Relaxed surfaces of BaNa2CrO5 (I4/mcm)

Miller indices refer to the conventional cell with roughly a = 6.9 Å, c = 10.5 Å. A slab's termination, or an adsorbate's site, needn't be the most stable one. Unless it was free, the lattice is the bulk crystal's, which may come from another functional.

A (001) slab (4 Ba, 4 Cr, 8 Na and 20 O atoms), relaxed in r2SCAN with the first 14 atoms held:
36
Lattice="7.028 0 0 0 7.028 0 0 0 24.8299" pbc="T T F"
Ba 0 0 10.595
Cr 3.514 0 10.595
Cr 0 3.514 10.595
Ba 3.514 3.514 10.595
O 2.563 0.951 11.54
O 6.077 2.563 11.54
O 0.951 4.465 11.54
O 4.465 6.077 11.54
O 0 0 13.29
Na 5.004 1.49 13.29
Na 1.49 2.024 13.29
O 3.514 3.514 13.29
Na 5.538 5.004 13.29
Na 2.024 5.538 13.29
Na 1.89 1.624 7.824
Na 5.404 1.89 7.824
Na 1.624 5.138 7.824
Na 5.138 5.404 7.824
O 0 0 7.931
O 3.514 3.514 7.931
O 4.462 0.948 9.647
O 0.948 2.566 9.647
O 6.08 4.462 9.647
O 2.566 6.08 9.647
O 2.567 0.947 15.01
O 6.081 2.567 15.01
O 0.947 4.461 15.01
O 4.461 6.081 15.01
Ba 0 0 15.821
Ba 3.514 3.514 15.821
Cr 3.514 0 15.981
Cr 0 3.514 15.981
O 4.477 0.963 16.871
O 0.963 2.551 16.871
O 6.065 4.477 16.871
O 2.551 6.065 16.871

A (100) slab (6 Ba, 6 Cr, 12 Na and 30 O atoms), relaxed in r2SCAN:
54
Lattice="7.028 0 0 0 10.7794 0 0 0 26.8752" pbc="T T F"
Na 5.429 0 8.418
Na 1.599 5.39 8.418
O 4.7 2.053 8.712
O 2.328 3.336 8.712
O 2.328 7.443 8.712
O 4.7 8.726 8.712
Cr 3.514 2.695 9.655
Cr 3.514 8.085 9.655
Ba 0 2.695 10.006
Ba 0 8.085 10.006
O 6.828 0 10.105
O 0.2 5.39 10.105
O 2.833 1.579 10.645
O 4.195 3.81 10.645
O 4.195 6.969 10.645
O 2.833 9.2 10.645
Na 4.906 0 11.569
Na 2.122 5.39 11.569
Na 1.555 0 11.737
Na 5.473 5.39 11.737
O 6.052 1.788 12.472
O 0.976 3.602 12.472
O 0.976 7.178 12.472
O 6.052 8.991 12.472
O 3.514 0 13.438
Cr 0 2.695 13.438
Ba 3.514 2.695 13.438
O 3.514 5.39 13.438
Cr 0 8.085 13.438
Ba 3.514 8.085 13.438
O 0.976 1.788 14.404
O 6.052 3.602 14.404
O 6.052 7.178 14.404
O 0.976 8.991 14.404
Na 5.473 0 15.138
Na 1.555 5.39 15.138
Na 2.122 0 15.306
Na 4.906 5.39 15.306
O 4.195 1.579 16.23
O 2.833 3.81 16.23
O 2.833 6.969 16.23
O 4.195 9.2 16.23
O 0.2 0 16.77
O 6.828 5.39 16.77
Ba 0 2.695 16.869
Ba 0 8.085 16.869
Cr 3.514 2.695 17.22
Cr 3.514 8.085 17.22
O 2.328 2.053 18.163
O 4.7 3.336 18.163
O 4.7 7.443 18.163
O 2.328 8.726 18.163
Na 1.599 0 18.457
Na 5.429 5.39 18.457

A (101) slab (8 Ba, 8 Cr, 16 Na and 40 O atoms), relaxed in r2SCAN with the first 30 atoms held:
72
Lattice="7.3311 0 0 -0.5938 12.336 0 0 0 27.5744" pbc="T T F"
O 1.903 4.048 12.035
O 5.272 10.216 12.035
Na 4.218 4.006 12.092
Na 0.256 10.174 12.092
Ba 5.944 0.758 12.315
Cr 0.297 3.842 12.315
Ba 1.981 6.926 12.315
Cr 3.666 10.01 12.315
Na 2.278 1.062 12.539
Na 5.647 7.23 12.539
O 6.933 5.305 12.596
O 2.971 11.473 12.596
O 0.08 2.877 13.628
O 3.449 9.045 13.628
O 3.962 5.844 13.787
O 0 12.012 13.787
O 4.476 2.643 13.946
O 0.513 8.811 13.946
O 4.954 0.215 14.979
Na 2.278 4.458 15.036
O 0.992 6.383 14.979
Na 5.647 10.626 15.036
Cr 4.259 1.678 15.259
Ba 5.944 4.762 15.259
Cr 0.297 7.846 15.259
Ba 1.981 10.93 15.259
Na 0.338 1.513 15.482
O 2.653 1.472 15.539
O 6.021 7.64 15.539
Na 3.707 7.681 15.482
O 3.996 6.955 8.093
O 0.283 1.206 8.2
O -0.123 10.806 8.496
O 3.097 10.301 8.576
O 4.255 4.357 8.805
Cr 3.671 5.844 9.222
Na 1.404 8.995 9.211
Cr -0.467 12.242 9.187
Na 5.485 2.356 9.313
Ba 5.221 9.094 9.379
Ba 2.036 2.848 9.532
O 2.04 5.705 9.513
O 5.312 12.195 9.737
Na 2.906 12.034 9.996
Na 6.89 5.948 10.122
O 1.119 0.165 10.497
O 4.425 6.335 10.618
O -0.128 8.086 10.698
O 3.804 1.861 10.778
O 6.962 3.159 10.909
O 2.973 9.239 11.01
O 0.989 8.616 16.565
O 4.925 2.361 16.666
O 0.752 3.659 16.796
O 4.091 9.769 16.877
O -0.463 11.52 16.956
O 3.437 5.355 17.077
Na 4.404 11.907 17.453
Na 1.057 5.821 17.579
O 5.981 5.66 17.837
Ba 2.521 2.671 18.042
O 1.922 12.151 18.062
Ba 6.073 8.762 18.196
Na 6.403 3.163 18.261
Cr 4.429 5.613 18.387
Na 2.558 8.86 18.363
Cr 0.291 12.011 18.352
O 0.302 1.163 18.769
O 0.865 7.555 18.999
O 4.086 7.05 19.078
O 4.273 4.314 19.375
O -0.034 10.901 19.482

A (301) slab (10 Ba, 10 Cr, 20 Na and 50 O atoms), relaxed in r2SCAN with the first 37 atoms held:
90
Lattice="7.028 0 0 -3.514 16.5466 0 0 0 28.9118" pbc="T T F"
O 3.514 11.28 12.167
O -0.951 7.521 12.323
Na 1.49 5.697 12.478
O 0.951 9.368 12.724
Cr 0 13.913 12.739
Ba 3.514 13.913 12.739
O 4.465 1.912 12.754
Na 5.004 5.583 13
O 2.563 3.759 13.155
O 0 0 13.311
O 0.951 12.788 13.467
Na -1.49 10.963 13.623
Ba 0 2.633 13.884
Cr 3.514 2.633 13.884
O 2.563 7.178 13.898
O -0.951 14.635 13.869
Na 2.024 10.85 14.144
O 4.465 9.026 14.3
O 0 5.267 14.456
O 2.563 1.508 14.612
Na 1.49 16.23 14.768
O 4.465 3.355 15.014
Ba 0 7.9 15.028
Cr 3.514 7.9 15.028
O -2.563 12.445 15.043
Na -2.024 16.117 15.289
O 2.563 14.293 15.444
O 0 10.534 15.6
O 4.465 6.774 15.757
Na 2.024 4.95 15.912
O 6.077 1.165 16.187
O 2.563 8.622 16.158
Ba 0 13.167 16.173
Cr 3.514 13.167 16.173
Na 5.538 4.837 16.433
O 0.951 3.013 16.589
O 0 15.8 16.745
O -2.348 14.202 8.057
O 2.308 15.428 8.362
Na 5.316 1.039 8.45
O 5.877 3.06 9.131
Cr 3.522 14.595 9.114
Na 1.985 6.376 9.447
Ba -0.115 14.902 9.367
O 1.186 4.338 9.528
O -0.047 12.269 9.509
O 2.936 13.258 9.863
O 3.773 0.805 10.041
Cr -0.01 3.467 10.242
Na -2.12 11.719 10.314
O -2.808 15.518 10.303
O 0.971 8.078 10.419
Ba 3.541 3.364 10.514
O 0.666 2.143 10.941
Na 1.591 11.609 10.917
O -1.077 9.758 10.977
O 3.35 6.03 11.14
Na 5.661 0.392 11.47
O -0.745 4.295 11.452
Cr -0.027 8.672 11.583
O -1.013 13.253 11.632
Na 1.902 0.363 11.744
Ba 3.539 8.555 11.678
O 0.983 14.999 11.989
O 2.54 12.036 16.888
Na -1.856 10.239 17.019
Ba 3.465 2.013 17.232
Cr 0.009 1.872 17.354
Na 1.371 10.153 17.389
O -2.596 13.867 17.396
O 0.682 6.296 17.483
Na 2.084 15.55 17.555
O 3.648 4.591 17.79
O 1.007 0.729 18.026
O -0.763 8.443 17.983
Ba 3.425 7.159 18.4
O 5.991 2.468 18.491
Na -1.271 15.363 18.512
O -0.568 11.68 18.603
Cr -0.058 7.134 18.686
O 1.135 13.743 18.872
O 3.151 9.891 18.995
Na 5.046 4.202 19.442
O -1.235 6.261 19.432
Ba 3.588 12.14 19.467
Cr 0.122 12.725 19.695
O 1.091 7.576 19.78
Na 1.448 9.662 20.421
O -1.108 13.581 20.362
O 1.037 11.878 20.777

A (310) slab (10 Ba, 10 Cr, 20 Na and 50 O atoms), relaxed in r2SCAN with the first 38 atoms held:
90
Lattice="10.7794 0 0 -5.3897 11.1122 0 0 0 28.5293" pbc="T T F"
O 1.75 2.131 12.081
O 9.03 2.131 12.081
Na 0 9.058 12.345
Cr 2.695 3.334 12.682
Cr 8.085 3.334 12.682
Na 5.39 8.721 13.019
O -1.75 4.536 13.284
O 1.75 4.536 13.284
Na 5.39 5.219 13.625
O -1.75 8.38 13.702
O 1.75 8.38 13.702
O 0 0 13.793
Ba 2.695 0 13.793
O 5.39 0 13.793
Ba 8.085 0 13.793
O 3.64 2.732 13.885
O 7.139 2.732 13.885
Na 0 5.893 13.962
O 3.64 6.576 14.303
O 7.139 6.576 14.303
Na 0 2.391 14.567
Cr -2.695 7.779 14.905
Cr 2.695 7.779 14.905
Na 5.39 2.054 15.242
O -3.64 8.981 15.506
O 3.64 8.981 15.506
Na 0 9.664 15.847
O 1.75 1.713 15.924
O 9.03 1.713 15.924
O 0 4.445 16.016
Ba 2.695 4.445 16.016
O 5.39 4.445 16.016
Ba 8.085 4.445 16.016
O -1.75 7.177 16.107
O 1.75 7.177 16.107
Na 5.39 10.338 16.184
O -1.75 11.021 16.526
O 1.75 11.021 16.526
Na 0 0.423 8.443
O -3.425 10.687 9.036
O 3.425 10.687 9.036
Ba 2.933 2.104 9.48
Ba 7.846 2.104 9.48
O 0 2.317 9.518
O 5.39 2.462 9.557
Na 0 7.46 9.555
O -1.914 8.549 9.814
O 1.914 8.549 9.814
Cr -2.701 9.913 10.304
Cr 2.701 9.913 10.304
Na 5.39 4.569 10.423
O -1.666 11.002 10.997
O 1.666 11.002 10.997
Na 0 4.032 11.111
O 3.485 3.995 11.369
O 7.295 3.995 11.369
O 0 6.409 11.462
O -3.765 9.487 11.481
O 3.765 9.487 11.481
Na 0 0.713 11.562
Ba -2.824 6.691 11.647
Ba 2.824 6.691 11.647
O 5.39 6.49 11.693
Na 5.39 1.265 11.828
Na 5.39 6.942 16.924
Cr 2.737 1.145 17.137
Cr 8.042 1.145 17.137
Na 0 6.275 17.398
O 3.699 2.376 17.579
O 7.081 2.376 17.579
Na 0 3.219 17.933
O 3.611 6.176 18.045
O 7.168 6.176 18.045
O 5.39 9.04 18.096
O 0 8.474 18.268
Ba -2.632 8.81 18.264
Ba 2.632 8.81 18.264
O 1.841 0.576 18.393
O 8.938 0.576 18.393
Na 5.39 3.927 18.441
O -1.517 4.726 18.703
O 1.517 4.726 18.703
Na 5.39 10.829 19.348
Cr 2.782 5.567 19.351
Cr 7.998 5.567 19.351
O 3.743 4.597 20.182
O 7.037 4.597 20.182
O -2.229 6.871 20.21
O 2.229 6.871 20.21
Na 0 7.239 20.21

A (100) slab (6 Ba, 6 Cr, 12 Na and 30 O atoms), relaxed in r2SCAN:
54
Lattice="7.028 0 0 0 10.7794 0 0 0 26.8752" pbc="T T F"
Na 4.957 0 8.316
O 5.988 1.932 8.768
O 5.988 8.847 8.768
O 1.213 3.397 8.868
O 1.213 7.383 8.868
Na 1.514 0 9.138
Cr 0.062 2.674 9.751
Cr 0.062 8.106 9.751
O 3.524 0 9.898
Ba 3.638 3.043 9.967
Ba 3.638 7.737 9.967
O 3.531 5.39 10.489
O 0.787 1.542 10.717
O 0.787 9.237 10.717
O 6.32 3.726 10.752
O 6.32 7.054 10.752
Na 5.626 0 11.455
Na 1.387 5.39 11.514
Na 2.197 0 11.914
Na 5.221 5.39 12.045
O 4.407 1.705 12.413
O 4.407 9.074 12.413
O 2.477 3.552 12.558
O 2.477 7.227 12.558
O 0 0 13.438
Ba 0 2.601 13.438
Cr 3.514 2.636 13.438
O 0 5.39 13.438
Cr 3.514 8.144 13.438
Ba 0 8.179 13.438
O 4.551 3.552 14.317
O 4.551 7.227 14.317
O 2.62 1.705 14.463
O 2.62 9.074 14.463
Na 1.807 5.39 14.83
Na 4.831 0 14.961
Na 1.402 0 15.42
Na 5.641 5.39 15.361
O 0.708 3.726 16.123
O 0.708 7.054 16.123
O 6.241 1.542 16.158
O 6.241 9.237 16.158
O 3.497 5.39 16.386
Ba 3.39 3.043 16.908
Ba 3.39 7.737 16.908
O 3.504 0 16.977
Cr 6.966 2.674 17.124
Cr 6.966 8.106 17.124
Na 5.514 0 17.738
O 5.815 3.397 18.007
O 5.815 7.383 18.007
O 1.04 1.932 18.107
O 1.04 8.847 18.107
Na 2.071 0 18.559

A (101) slab (4 Ba, 4 Cr, 8 Na and 20 O atoms), relaxed in r2SCAN with the first 15 atoms held:
36
Lattice="7.028 0 0 -3.514 6.4341 0 0 0 27.4154" pbc="T T F"
O -0.951 6.164 12.035
Na 1.49 1.782 12.092
Cr 0 4.853 12.315
Ba 3.514 4.853 12.315
Na 5.004 1.491 12.539
O -0.951 3.542 12.596
O 0.951 5.126 13.628
O 0 0.677 13.787
O 2.563 2.661 13.946
O 4.465 4.245 14.979
Na -1.49 6.297 15.036
Ba 0 2.934 15.259
Cr 3.514 2.934 15.259
O 4.465 1.623 15.539
Na 2.024 6.005 15.482
O 5.855 0.083 8.154
O -0.086 4.369 8.524
O 1.113 1.39 8.735
Na 1.957 3.548 9.172
Cr -0.023 0.338 9.264
Ba 3.45 0.235 9.377
Na -1.647 3.241 9.735
O -2.795 5.356 9.691
O 6.27 0.933 10.627
O 3.441 2.437 10.727
O 1.017 4.612 11.058
O 2.623 3.233 16.683
O -0.059 5.331 16.86
O 0.703 0.565 16.964
Na -2.159 4.63 17.375
O -1.032 2.44 17.942
Ba 3.508 0.971 18.056
Cr -0.062 1.128 18.35
Na 1.205 4.11 18.295
O 2.464 6.35 18.914
O 1.156 1.641 19.344

A (112) slab (6 Ba, 6 Cr, 12 Na and 30 O atoms), relaxed in r2SCAN with the first 24 atoms held:
54
Lattice="7.3311 0 0 0 9.939 0 0 0 26.7605" pbc="T T F"
O 4.043 2.485 11.356
Ba 2.575 0 11.554
Na 6.241 0.377 11.554
Na 6.241 4.592 11.554
Ba 2.575 4.97 11.554
O 1.107 2.485 11.751
O 0.196 6.11 12.739
O 0.196 8.799 12.739
O 2.497 7.454 13.032
Na 4.812 7.454 13.103
O 4.556 0 13.38
Cr 0.891 2.485 13.38
O 4.556 4.97 13.38
Cr 0.891 7.454 13.38
Na 4.301 2.485 13.657
O 6.615 2.485 13.728
O 1.586 1.14 14.021
O 1.586 3.829 14.021
O 0.674 7.454 15.01
Ba 6.537 0 15.207
Ba 6.537 4.97 15.207
Na 2.872 5.347 15.207
Na 2.872 9.562 15.207
O 5.07 7.454 15.404
Ba 6.428 9.776 8.131
O 5.262 7.354 8.226
Na 2.221 5.372 8.366
O 2.999 1.679 9.048
O 5.705 2.093 9.241
O 3.94 4.148 9.278
Na 0.639 2.691 9.571
O 2.865 7.176 9.59
Cr 4.47 7.549 9.649
Cr 4.183 2.586 9.703
O 0.734 4.903 9.897
O 0.406 9.547 9.879
O 4.647 9.15 10.032
Na 0.211 7.144 10.208
O 5.185 6.67 10.829
O 3.928 3.269 15.932
Na 1.571 2.795 16.552
O 4.465 0.789 16.729
O 1.375 0.392 16.882
O 1.048 5.036 16.863
Cr 4.642 2.39 17.111
Cr 4.929 7.353 17.057
O 6.248 2.763 17.171
Na 1.142 7.248 17.19
O 5.172 5.791 17.482
O 3.407 7.846 17.519
O 6.113 8.26 17.713
Na 6.892 4.567 18.395
O 3.851 2.585 18.534
Ba 2.685 0.163 18.63

A (103) slab (8 Ba, 8 Cr, 16 Na and 40 O atoms), relaxed in r2SCAN with the first 33 atoms held:
72
Lattice="7.028 0 0 -3.514 11.8398 0 0 0 29.993" pbc="T T F"
Na -1.49 6.709 12.252
Cr 0 0.551 12.374
Ba 3.514 0.551 12.374
Na 2.024 6.234 12.495
O -0.951 9.679 12.699
O 6.077 1.828 12.783
O 0 4.907 13.174
O 0.951 0.135 13.648
O 0.951 7.986 13.565
Na 5.004 3.58 13.852
Cr 0 9.263 13.973
Ba 3.514 9.263 13.973
Na 1.49 3.105 14.095
O 4.465 6.55 14.299
O 0.951 10.54 14.382
O 3.514 1.778 14.773
O 2.563 4.857 15.164
O -0.951 8.846 15.248
Na 5.538 0.451 15.452
Ba 0 6.134 15.573
Cr 3.514 6.134 15.573
Na -1.49 11.816 15.694
O -0.951 3.421 15.898
O 2.563 7.411 15.982
O 3.514 10.489 16.373
O 0.951 1.728 16.764
O 4.465 5.717 16.848
Na 1.49 9.162 17.051
Cr 0 3.005 17.173
Ba 3.514 3.005 17.173
Na -2.024 8.688 17.294
O 4.465 0.293 17.498
O 0.951 4.282 17.582
O 1.092 7.096 8.021
O -0.923 5.447 8.82
O -1.248 8.043 9.014
Cr -0.12 6.854 9.073
Ba 3.469 6.694 9.262
O 2.452 4.174 9.621
O 4.43 2.435 10.373
O -0.045 10.595 10.518
O 0.559 6.762 10.599
Na -2.039 9.593 10.558
Cr 3.458 3.657 10.807
Ba -0.05 3.809 10.916
Na 1.516 9.062 11.029
O 0.941 0.981 11.124
O 4.398 4.934 11.274
O 3.514 7.94 11.397
O 2.597 11.078 12.007
O 2.535 3.196 12.087
O -0.01 7.273 18.25
O 6.073 2.584 18.427
O -0.913 10.355 18.393
Na 2.061 6.031 18.635
Ba 3.522 11.666 18.603
Cr 0.028 11.677 18.809
Na 5.164 5.768 19.063
O 2.872 8.743 19.164
O 2.57 1.131 19.261
O 3.458 4.223 19.447
Na 1.499 3.047 20.07
O 0.948 11.187 20.147
Ba 0.043 8.58 20.228
Na 5.078 2.695 20.442
O 4.632 7.46 20.749
Cr 3.563 8.707 20.679
O -2.63 10.138 20.935
O -0.033 1.463 21.017
Na 1.842 0.38 21.345
O 2.339 8.612 21.766
Na 2.501 11.475 21.769

A (102) slab (10 Ba, 10 Cr, 20 Na and 50 O atoms), relaxed in r2SCAN with the first 30 atoms held:
90
Lattice="7.028 0 0 0 17.7134 0 0 0 27.0112" pbc="T T F"
O 4.465 6.25 11.539
O 2.563 15.106 11.539
O 0.951 2.311 12.177
O 6.077 11.167 12.177
Na 5.538 8.166 12.274
Na 1.49 17.022 12.274
Na 2.024 7.742 12.599
Na 5.004 16.599 12.599
O 2.563 4.741 12.696
O 4.465 13.597 12.696
O 6.077 0.802 13.334
O 0.951 9.658 13.334
Cr 0 2.131 13.506
Ba 3.514 2.131 13.506
O 0 6.56 13.506
Cr 0 10.988 13.506
Ba 3.514 10.988 13.506
O 0 15.417 13.506
O 6.077 3.461 13.677
O 0.951 12.318 13.677
O 4.465 8.379 14.315
O 2.563 17.236 14.315
Na 5.004 5.377 14.413
Na 2.024 14.234 14.413
Na 1.49 4.954 14.737
Na 5.538 13.811 14.737
O 0.951 1.952 14.834
O 6.077 10.809 14.834
O 2.563 6.87 15.473
O 4.465 15.727 15.473
O 5.904 16.252 7.897
O 1.108 7.972 7.987
Na 6.057 13.646 8.32
O 1.137 17.664 8.677
O 5.764 9.055 8.759
Na 1.996 12.889 8.938
O 6.11 6.467 9.006
Cr 6.899 7.898 9.041
O 0.997 15.03 8.988
Cr 0.099 16.437 8.977
Ba 3.461 7.758 9.359
Ba 3.558 16.543 9.382
O 0.052 12.107 9.515
O 0.047 2.854 9.89
O 4.348 13.975 9.858
Na 2.003 1.855 10.092
O 2.463 5.279 10.094
Na 5.256 10.828 10.104
O 6.419 16.642 10.473
O 0.514 8.074 10.574
Na 5.525 1.472 10.69
Na 1.336 10.405 10.692
O 4.338 3.574 11.119
O 3.521 0.417 11.172
O 3.511 9.285 11.24
O 2.584 12.365 11.201
Cr 3.468 4.942 11.341
Ba 6.98 5.084 11.324
Cr 3.516 13.751 11.333
Ba 0.009 13.828 11.485
Ba 7.019 17.005 15.526
Ba 0.048 8.036 15.687
Cr 3.56 8.177 15.67
Cr 3.512 17.082 15.678
O 4.444 0.754 15.811
O 3.517 3.835 15.771
O 3.507 12.703 15.84
O 2.69 9.546 15.892
Na 5.692 2.715 16.319
Na 1.503 11.648 16.321
O 6.514 5.046 16.437
O 0.609 14.191 16.538
Na 1.772 2.291 16.908
O 4.565 7.84 16.917
Na 5.025 11.265 16.92
O 6.981 10.266 17.121
O 2.68 16.858 17.154
O 6.976 1.013 17.496
Ba 3.47 14.29 17.63
Ba 3.567 5.362 17.652
Cr 0.129 5.221 17.97
O 0.918 6.652 18.005
Cr 6.928 14.396 18.034
O 6.031 15.803 18.023
Na 5.032 0.23 18.073
O 1.264 4.064 18.252
O 5.891 13.169 18.334
Na 0.971 17.187 18.691
O 5.92 5.148 19.025
O 1.124 14.581 19.115

A (110) slab (6 Ba, 6 Cr, 12 Na and 30 O atoms), relaxed in r2SCAN with the first 21 atoms held:
54
Lattice="7.3311 0 0 -0.5938 7.307 0 0 0 29.9456" pbc="T T F"
O 6.339 4.294 12.107
O 3.767 6.666 12.107
Na 1.684 1.827 12.87
O 0 0 13.247
Ba 5.35 1.827 13.247
O 3.369 3.654 13.247
Ba 1.387 5.48 13.247
Na 5.053 5.48 13.624
O 2.971 0.641 14.387
O 0.398 3.013 14.387
Cr 3.666 0 15.731
Na 0.256 0.277 15.731
O 5.272 0.348 15.731
O 5.428 3.306 15.731
Na 3.113 3.376 15.731
Cr -0.297 3.654 15.731
O -0.08 5.283 15.731
O 2.855 5.678 15.731
O 2.971 0.641 17.076
O 0.398 3.013 17.076
Na 5.053 5.48 17.839
Na 5.053 5.48 8.34
O 3.382 3.668 8.438
O 6.724 7.293 8.438
Ba 5.35 1.827 8.459
Ba 1.387 5.48 8.459
O 6.565 4.086 9.237
O 3.541 6.875 9.237
Na 1.684 1.827 9.254
Cr 3.614 0.048 10.784
O 3.845 1.696 10.832
O 6.855 1.958 10.832
Cr -0.245 3.606 10.784
O 1.379 3.969 10.832
O 1.396 6.991 10.832
Na 3.645 3.954 10.948
Na 6.461 7.007 10.948
O 3.411 3.699 18.086
O 6.695 7.262 18.086
Ba 5.35 1.827 18.274
Ba 1.387 5.48 18.274
Na 1.684 1.827 18.923
O 6.311 4.321 19.396
O 3.795 6.64 19.396
O 3.795 1.699 20.478
O 6.905 1.954 20.478
O 1.386 3.92 20.478
O 1.389 7.04 20.478
Na 3.717 4.032 20.618
Na 6.389 6.929 20.618
Cr 3.585 0.074 20.671
Cr -0.217 3.58 20.671
O 6.496 4.15 22.023
O 3.61 6.811 22.023
